Relaxed structures: amorphous Ge10As5Se45Te40

A learned potential made each cell by melting and quenching, and DFT then relaxed it at 0 K.

A cell of the glass, with its volume free (As4Ge10Se44Te39), relaxed in r2SCAN+rVV10:
97
Lattice="14.6719 0 0 0 14.6719 0 0 0 14.6719" pbc="T T T"
Se 9.048 1.349 0.196
Te 14.368 7.282 0.242
Se 2.491 4.396 0.272
Se 3.717 8.264 0.435
Se 4.323 11.59 0.42
Ge 5.99 13.292 0.382
Se 12.796 0.083 0.531
As 8.401 4.954 0.69
Te 7.998 7.579 0.723
Ge 11.248 1.855 1.017
Ge 2.076 6.611 0.998
Te 10.721 7.904 1.065
Se 9.419 12.135 1.193
Te 2.118 12.707 1.195
Te 14.279 9.594 1.694
Se 4.001 1.618 1.999
Se 6.604 14.018 2.55
Te 11.367 5.73 2.73
As 13.831 14.551 2.692
Se 0.072 2.092 2.927
Se 7.688 4.501 2.905
Te 5.128 5.5 2.988
Ge 7.894 12.077 3.011
Se 6.642 10.043 3.063
Se 2.293 6.034 3.261
Se 11.026 2.14 3.375
Ge 4.636 3.071 3.739
Te 3.48 14.381 3.69
Se 11.725 14.605 3.912
Te 2.936 10.064 4.114
Te 13.219 7.043 4.311
Ge 1.63 1.315 4.564
Te 7.899 7.552 4.674
Se 6.715 2.282 4.777
Te 10.257 10.05 4.805
Te 12.793 11.484 4.858
Se 9.017 12.528 4.999
Te 5.291 11.028 5.162
Se 2.941 3.133 5.402
Te 1.37 12.539 5.618
Te 2.599 7.752 5.67
Se 11.634 7.955 6.035
Te 8.973 5.409 6.149
Se 6.424 0.354 6.243
Se 0.502 0.228 6.367
Se 8.38 9.223 6.515
Te 14.629 4.594 6.559
Te 6.561 4.431 6.946
As 11.978 4.381 7.029
Te 12.156 12.884 7.095
Se 9.782 1.41 7.236
Se 12.084 1.999 7.366
Te 3.564 12.338 7.486
Te 4.418 0.35 7.798
Te 0.07 9.602 8.109
Se 5.864 8.282 8.163
Te 2.784 8.995 8.208
Te 0.97 3.062 8.613
Te 3.202 4.755 8.581
Te 9.025 11.629 8.838
Te 11.767 10.778 8.912
Se 5.954 5.995 9.074
Se 6.059 11.848 9.131
Te 8.406 2.212 9.214
Se 11.537 4.716 9.332
Se 13.861 7.474 9.324
Te 9.939 6.78 9.431
Te 5.02 3.084 9.744
Ge 6.33 9.698 10.038
Se 1.636 13.975 10.059
As 1.288 6.981 10.421
Se 8.664 9.713 10.551
Te 12.931 12.711 10.818
Se 8.891 0.458 11.085
Te 14.417 0.679 11.374
Se 2.925 12.806 11.649
Te 5.287 13.798 11.631
Se 4.085 6.044 11.819
Se 0.205 5.316 11.864
Se 1.557 8.99 11.851
Te 12.443 9.014 11.927
Se 2.964 2.408 11.972
Te 10.577 6.974 12.088
Se 8.009 4.094 12.16
Se 5.656 9.334 12.293
Te 10.725 12.673 12.381
Se 11.732 2.703 12.457
Ge 2.355 4.61 12.618
Ge 9.4 2.16 12.678
Ge 3.599 8.185 12.722
Te 1.092 1.429 13.593
Se 11.418 10.53 13.724
Se 5.365 0.519 13.786
Se 6.581 4.171 14.023
Se 7.761 11.851 14.204
Te 0.127 11.506 14.398
Se 11.979 3.824 14.529

A cell of the glass, with its volume free (As6Ge10Se45Te40), relaxed in r2SCAN+rVV10:
101
Lattice="14.9256 0 0 0 14.9256 0 0 0 14.9256" pbc="T T T"
As 9.213 0.153 0.014
Te 13.2 9.253 0.043
Se 1.172 14.447 0
Ge 2.787 12.66 0.07
Se 6.328 10.891 0.382
Te 11.852 4.775 0.598
Se 2.071 10.455 0.664
Se 8.413 2.292 0.865
Te 14.919 7.148 0.943
Ge 8.4 11.852 0.998
Se 13.407 12.667 0.997
Te 4.261 1.963 1.071
Te 3.427 4.541 1.071
Te 9.575 8.485 1.062
Se 7.188 7.735 1.576
Se 12.2 14.489 1.849
Se 8.027 14.008 1.913
Se 1.044 4.215 1.987
Se 4.175 13.07 1.962
Se 9.706 10.569 2.543
Te 13.876 1.318 2.566
Te 7.532 5.457 2.739
Te 13.593 10.854 2.819
Ge 2.902 11.191 2.773
Te 10.804 6.354 3.39
Se 4.536 9.631 3.588
Se 2.233 0.127 3.746
Te 13.374 7.555 3.887
Te 7.78 2.362 4.298
Te 11.872 3.996 4.434
As 0.925 4.774 4.395
Te 2.911 6.395 4.364
Te 5.088 2.848 4.532
Te 0.932 11.557 4.453
Te 10.09 12.97 4.883
Te 4.435 0.139 5.019
Se 6.597 6.226 5.008
Se 13.661 1.2 5.121
As 7.659 9.922 5.06
Se 7.693 12.338 5.412
Ge 1.087 1.069 5.591
Se 2.126 3.218 5.818
Se 9.82 9.26 5.935
Ge 4.27 10.201 5.878
Se 3.333 12.29 6.17
Te 8.591 6.054 6.601
Te 13 7.576 6.572
Se 2.299 8.897 6.649
Te 8.781 3.226 6.806
Te 12.967 4.78 6.934
Te 10.97 11.349 6.939
Se 6.228 9.634 7.053
Te 2.78 6.418 7.296
Te 1.443 14.776 7.84
Se 9.422 0.26 7.854
Te 6.739 14.816 7.882
Se 14.81 10.676 8.311
Te 6.23 2.703 8.402
Se 10.953 4.992 8.51
Se 12.705 13.835 8.635
Ge 1.983 9.662 9.006
Te 14.903 1.78 9.151
Te 6.159 5.858 9.177
Se 3.759 11.072 9.662
Te 2.061 3.584 9.751
Se 9.997 1.337 9.866
Ge 14.117 12.344 9.866
Se 2.182 7.524 9.958
Te 4.018 1.533 10.096
Te 9.511 8.107 10.103
Se 5.907 14.045 10.052
Te 14.488 5.823 10.174
Se 9.733 12.455 10.355
Se 13.411 8.142 10.508
Ge 11.202 14.292 10.486
Te 8.519 5.574 10.644
Te 12.297 4.159 10.911
Se 4.449 5.409 11.144
Se 0.911 13.399 11.066
Se 6.894 11.14 11.59
Se 12.967 11.437 11.754
Ge 3.507 10.582 12.014
Se 1.266 9.782 12.227
Te 5.211 3.296 12.332
Se 10.193 8.896 12.358
Ge 8.505 12.711 12.366
Se 12.222 14.617 12.605
Te 12.461 7.468 12.8
As 0.183 11.891 12.834
Se 4.736 8.717 12.878
Se 3.934 12.746 12.912
Se 7.646 14.816 13.063
Se 11.288 1.768 13.176
Te 0.35 6.047 13.319
As 6.943 9.522 13.376
Te 13.529 3.543 13.475
As 8.306 3.546 13.749
Te 2.802 1.144 13.784
Se 9.925 11.936 14.106
Se 6.419 4.931 14.154
Se 9.843 5.448 14.175

A cell of the glass, with its volume free (As4Ge10Se45Te40), relaxed in r2SCAN+rVV10:
99
Lattice="14.819 0 0 0 14.819 0 0 0 14.819" pbc="T T T"
Se 3.594 5.709 0.015
Se 14.655 4.826 0.258
Se 12.999 12.786 0.307
Se 13.279 9.009 0.814
Se 2.006 12.875 0.855
Se 9.981 10.33 1.182
Te 0.076 1.757 1.333
Se 9.377 3.334 1.451
Ge 11.105 1.645 1.571
Te 6.719 5.727 1.753
Te 5.33 11.274 1.791
Te 4.168 1.786 1.965
Te 10.113 14.1 2.078
Ge 11.475 8.924 2.366
Se 10.856 6.639 2.513
Te 0.53 14.085 2.563
Se 12.954 2.234 2.998
Se 0.648 10.423 3.005
Te 7.042 8.124 3.052
Te 2.035 7.288 3.177
Se 7.475 1.321 3.292
Te 3.47 14.417 3.405
Se 14.342 6.752 3.485
Te 7.388 11.942 3.498
Se 4.219 9.865 3.695
Se 9.918 3.894 4.501
Ge 14.198 8.946 4.469
Se 11.986 9.815 4.52
Se 2.371 11.14 4.46
Te 3.883 5.671 4.622
Ge 9.999 6.296 4.702
Se 6.734 2.942 4.848
Te 6.531 14.212 4.772
Se 4.397 3.052 4.91
Se 7.956 7.366 5.334
Te 10.35 0.681 5.565
Te 1.003 0.958 5.752
Se 9.184 11.308 6.166
Te 12.474 13.887 6.416
Se 0.555 8.591 6.498
As 10.846 3.163 6.589
Te 1.951 4.657 6.568
Se 11.387 6.618 6.617
Te 3.301 0.14 7.254
Se 6.024 5.303 7.495
Te 4.841 10.907 7.513
Te 9.736 13.172 7.565
Se 0.319 12.182 7.657
Te 14.068 1.443 7.776
Se 12.297 9.782 8.008
Se 9.065 3.487 8.195
Te 9.38 6.58 8.226
Ge 3.787 5.382 8.303
Te 14.03 5.515 8.405
As 14.674 9.908 8.374
Te 5.706 8.535 8.58
Te 6.747 13.493 8.627
Se 3.258 7.632 8.826
Se 8.863 9.184 8.798
Se 0.694 3.49 8.89
Te 6.307 3.16 8.961
Se 3.457 11.799 9.463
As 14.196 13.243 9.696
Te 2.56 0.894 9.754
Te 10.087 1.034 9.936
Te 11.987 4.287 9.906
Se 3.97 3.942 10.167
Se 7.58 0.44 10.347
Ge 11.821 10.351 10.253
Se 10.001 11.935 10.427
Se 1.347 13.745 11.009
Se 8.29 6.234 11.111
Ge 8.917 8.567 11.122
Se 13.83 11.247 11.148
Te 5.277 12.489 11.178
Se 1.444 5.867 11.65
Se 11.275 8.491 11.627
Se 13.449 3.282 11.706
Te 11.063 13.9 11.723
Se 14.287 7.062 12.126
Te 2.982 8.877 12.211
Te 8.336 2.918 12.308
Te 6.101 6.54 12.501
Se 7.585 9.805 12.559
Te 2.056 2.06 13.248
Ge 13.276 5.173 13.159
Te 3.733 11.322 13.338
Te 6.089 3.826 13.53
Ge 1.798 4.568 13.693
Se 11.064 5.719 13.736
Te 0.343 11.993 13.899
Se 11.874 1.795 14.122
Ge 10.189 3.493 14.055
Te 4.784 0.713 14.257
As 11.913 10.685 14.499
Te 7.424 7.921 14.551
Se 8.962 13.98 14.595
Se 6.624 13.608 14.706
Te 2.472 8.013 14.81

A cell of the glass, with its volume free (As6Ge10Se45Te40), relaxed in r2SCAN+rVV10:
101
Lattice="14.9297 0 0 0 14.9297 0 0 0 14.9297" pbc="T T T"
Se 3.619 13.55 0.037
Se 6.764 0.644 0.077
Se 5.249 5.894 0.084
Te 12.788 10.782 0.338
Te 12.815 1.503 0.358
Se 2.401 3.272 0.477
Se 6.025 3.731 0.6
Se 9.677 3.013 0.982
Se 10.271 14.242 1.027
As 6.819 7.533 1.11
Te 12.996 5.742 1.438
Se 8.599 6.078 1.645
Te 2.424 7.272 1.658
Te 2.013 1.198 1.941
Se 6.552 12.194 1.921
Se 1.007 11.862 2.027
Te 3.792 12.094 2.117
Ge 6.876 14.5 2.226
Se 0.298 8.214 2.723
Te 14.56 2.141 3.041
Se 11.85 7.555 3.04
Se 5.181 0.814 3.304
Te 9.222 14.808 3.319
Se 2.821 5.419 3.421
Te 9.449 9.652 3.616
Te 13.29 14.499 3.603
Se 11.654 3.835 3.688
As 1.372 10.143 3.696
Te 5.291 5.518 4.012
Se 5.573 9.649 4.256
Se 11.341 11.203 4.279
Ge 10.911 5.967 4.519
Se 1.904 14.44 4.558
Se 8.473 5.817 4.791
As 4.251 14.002 4.757
Te 7.539 10.834 5.318
Ge 5.024 7.633 5.525
As 12.65 9.597 5.519
Se 14.733 10.816 5.455
Te 1.072 2.441 5.597
Se 11.197 2.719 5.77
Se 2.672 7.861 5.894
Se 14.779 4.685 6.008
Te 13.139 14.655 6.246
Se 11.727 6.34 6.707
Se 4.257 0.396 6.81
Se 8.285 0.228 6.973
Ge 12.671 4.162 6.958
Se 7.779 2.642 7.205
Te 8.102 5.704 7.324
Te 3.464 11.951 7.328
Te 0.727 13.72 7.29
Te 6.202 7.714 7.837
Se 6.06 12.116 7.864
Ge 6.19 14.488 7.856
Te 3.202 9.276 8
Te 9.526 11.464 8.005
Te 12.296 10.475 8.131
Se 4.402 3.732 8.184
Te 0.971 1.64 8.656
Te 14.731 8.543 8.738
Ge 6.328 2.704 9.138
Se 12.478 3.69 9.279
Te 11.801 1.121 9.377
Te 10.633 8.352 9.552
Se 14.73 12.967 9.648
Se 0.934 3.997 9.846
Se 6.041 0.516 10.016
Te 12.996 6.909 10.021
Te 9.773 13.246 10.085
Ge 3.279 4.233 10.206
As 9.324 4.274 10.3
Se 3.652 6.594 10.602
Se 4.206 10.122 10.792
Te 6.778 10.325 10.786
Se 7.014 4.07 10.967
Te 0.524 0.043 11.086
Se 9.686 6.452 11.279
Se 3.551 12.3 11.407
Se 12.99 0.867 11.554
Te 0.335 9.937 11.609
Se 3.999 2.869 11.979
Te 9.944 11.207 12.085
Se 10.365 3.345 12.317
Se 9.51 1.132 12.416
Te 0.081 7.438 12.72
Te 1.507 3.017 13.022
Te 2.729 6.719 12.971
Te 12.468 12.82 13.345
Ge 6.753 10.111 13.365
Ge 3.22 11.611 13.659
Se 7.71 7.981 13.814
Te 13.653 3.82 13.975
Te 11.592 6.567 14.051
Se 1.053 10.74 14.161
Se 4.623 9.792 14.335
Te 8.261 12 14.303
Te 14.557 14.392 14.588
As 8.189 4.495 14.74
Te 10.593 9.134 14.661
Ge 9.071 1.042 14.766

A cell of the glass, with its volume free (As4Ge10Se45Te40), relaxed in r2SCAN+rVV10:
99
Lattice="14.752 0 0 0 14.752 0 0 0 14.752" pbc="T T T"
Se 10.712 4 0.348
Te 3.498 10.253 0.349
Te 4.34 13.279 0.323
Te 2.718 7.327 0.409
Se 4.921 2.069 0.592
Te 13.091 7.626 0.631
Se 6.385 10.184 0.674
Te 9.885 10.513 1.031
Se 9.357 1.204 1.22
Se 7.109 4.811 1.516
Te 12.531 10.69 1.786
Se 8.277 13.962 1.917
Te 14.355 3.843 1.954
As 13.816 1.017 2.204
Te 0.686 7.644 2.269
Se 1.372 0.357 2.433
Ge 11.771 4.532 2.36
Ge 5.45 3.416 2.503
Se 11.671 6.888 2.729
Te 12.176 13.266 2.834
Se 4.36 13.714 2.858
Se 3.479 4.487 3.235
Te 7.812 8.161 3.312
Ge 6.492 14.693 3.318
Te 4.085 7.417 3.413
Te 4.451 10.245 3.864
Te 1.102 11 3.913
Se 10.594 3.226 3.957
Se 7.053 10.427 4.102
Se 6.463 2.139 4.238
Se 0.189 3.484 4.563
Te 0.567 0.166 5.094
Se 2.145 12.864 5.346
Se 12.264 12.902 5.36
Se 6.851 13.587 5.43
As 9.14 14.329 5.369
Te 13.63 5.33 5.735
Te 7.759 6.987 5.835
Se 10.431 7.391 5.834
Se 10.07 12.156 5.817
Se 4.78 7.108 5.925
Te 1.074 8.877 5.894
Te 4.36 4.505 5.965
Ge 11.648 3.666 6.056
Se 13.29 8.775 6.294
Se 3.937 1.492 6.635
Se 12.676 1.699 6.885
Se 8.849 0.889 7.419
Te 1.498 1.802 7.409
Se 9.915 4.293 7.592
Te 8.116 9.624 7.577
Se 5.56 9.727 7.947
Te 2.327 10.74 7.87
Se 10.79 6.488 7.968
Te 1.285 6.164 8.137
Ge 11.003 0.952 8.426
Te 5.887 4.58 8.482
Se 12.093 13.633 8.593
Se 0.978 14.082 8.728
Ge 4.772 2.294 8.821
Te 13.112 8.989 8.854
Se 3.967 13.065 8.853
Te 8.236 12.102 9.077
Ge 5.769 11.557 9.49
Se 14.051 6.64 9.609
Se 3.197 7.095 9.653
Se 6.346 0.777 9.821
Se 0.292 12.002 10.047
Te 2.529 2.916 10.112
Te 2.08 9.311 10.256
Te 10.657 2.62 10.419
Se 8.4 6.285 10.46
Te 11.208 12.465 10.727
Te 0.458 0.878 10.92
As 3.406 13.238 11.241
Se 10.475 5.987 11.54
Se 4.967 11.463 11.781
Se 12.966 9.387 11.905
Te 13.711 13.126 11.939
Te 5.027 0.552 11.97
Se 5.585 8.483 12.029
Ge 6.87 6.512 12.329
Te 0.974 5.084 12.407
Se 11.186 1.255 12.528
Se 7.875 2.957 12.66
Se 5.077 5.049 12.9
Te 10.818 8.176 12.893
Te 7.804 13.583 12.93
Te 0.387 8.462 13.13
As 7.373 9.489 13.421
Te 0.351 2.519 13.486
Ge 9.025 1.063 13.575
Te 10.253 12.355 13.64
Te 13.052 4.492 13.722
Se 1.149 10.851 13.939
Se 8.221 7.255 14.174
Ge 6.368 3.652 14.324
Te 1.658 14.13 14.551
Se 13.502 0.372 14.708

A cell of the glass, with its volume free (As6Ge10Se45Te40), relaxed in r2SCAN+rVV10:
101
Lattice="14.9453 0 0 0 14.9453 0 0 0 14.9453" pbc="T T T"
Te 12.683 14.01 0.082
Te 1.754 6.272 0.176
Te 5.786 6.298 0.245
Se 5.708 0.703 0.26
Te 6.484 11.772 0.277
Te 1.416 3.429 0.592
Se 9.754 10.645 0.751
Te 9.567 6.617 0.936
Te 12.388 7.12 1.015
Se 0.958 12.116 0.954
Te 3.523 14.567 0.96
Se 4.058 11.303 1.074
Te 12.114 3.294 1.16
As 5.199 2.792 1.314
Te 7.504 9.566 1.594
Ge 11.643 0.773 1.76
Se 0.451 7.446 1.928
Se 7.442 3.454 2.071
Te 4.291 8.974 2.17
Se 9.536 14.672 2.272
Te 13.752 11.928 2.397
Se 0.303 3.573 2.902
Te 12.179 8.46 3.375
Te 3.736 5.396 3.461
Te 10.094 5.066 3.739
Se 6.628 13.232 3.672
Se 0.548 10.453 3.827
Se 12.513 0.906 4.025
Se 1.51 2.102 4.198
Te 7.81 2.072 4.193
Te 2.705 13.035 4.183
Ge 10.73 14.327 4.334
Te 7.541 6.313 4.375
Se 9.355 11.038 4.418
Te 4.87 14.917 4.441
Te 5.277 9.659 4.656
Se 11.967 6.332 4.816
Te 1.812 6.879 4.808
Te 11.695 11.978 4.969
Te 3.786 3.279 5.179
Ge 7.996 12.709 5.549
Te 0.636 13.988 5.739
Te 14.387 9.82 6.006
Se 3.342 10.368 6.152
Se 9.237 14.678 6.173
Te 6.862 3.795 6.256
Te 7.83 7.874 6.643
Se 3.096 6.4 7.034
Te 10.899 8.619 7.495
Se 7.411 11.512 7.507
Te 0.242 12.071 7.632
Se 6.509 1.624 7.722
Se 11.231 4.323 7.795
Ge 3.364 8.62 7.768
Te 1.138 3.247 8.185
Se 2.711 1.181 8.425
Se 13.952 1.788 8.408
Se 14.372 5.902 8.505
Se 7.913 6.305 8.644
Ge 10.313 6.326 8.693
Se 12.837 9.08 9.15
Te 3.822 12.617 9.107
Te 6.475 13.265 9.133
Se 10.176 0.83 9.274
Se 5.209 8.729 9.303
Se 1.618 9.207 9.364
Se 11.723 12.553 9.44
As 12.712 4.521 9.738
Ge 6.332 2.659 9.838
Se 4.522 4.194 9.92
Se 9.077 9.645 10.101
As 9.675 13.555 10.145
As 1.082 6.27 10.257
Ge 11.324 10.401 10.41
Te 0.923 13.995 10.379
Se 14.052 0.918 10.57
As 3.29 2.182 10.573
Se 11.278 6.2 10.836
Ge 3.505 9.403 10.828
Se 8.161 3.791 10.884
Se 5.344 0.966 11.195
Ge 9.604 1.939 11.28
Se 3.646 11.699 11.475
Se 14.845 7.743 11.809
Te 0.466 4.173 11.874
Te 14.188 12.261 11.947
Se 8.063 10.764 12
Se 11.692 2.56 12.172
Se 10.318 13.879 12.443
Se 3.395 7.974 12.681
Se 11.834 10.146 12.731
Se 8.527 0.41 12.783
Te 6.077 7.759 12.95
Se 9.101 7.437 13.391
As 14.529 6.04 13.453
Ge 9.608 9.774 13.513
Te 2.077 14.822 13.51
Te 0.69 10.771 13.752
Te 10.671 4.201 13.951
Se 5.361 3.941 14.162
Te 14.687 1.058 14.42
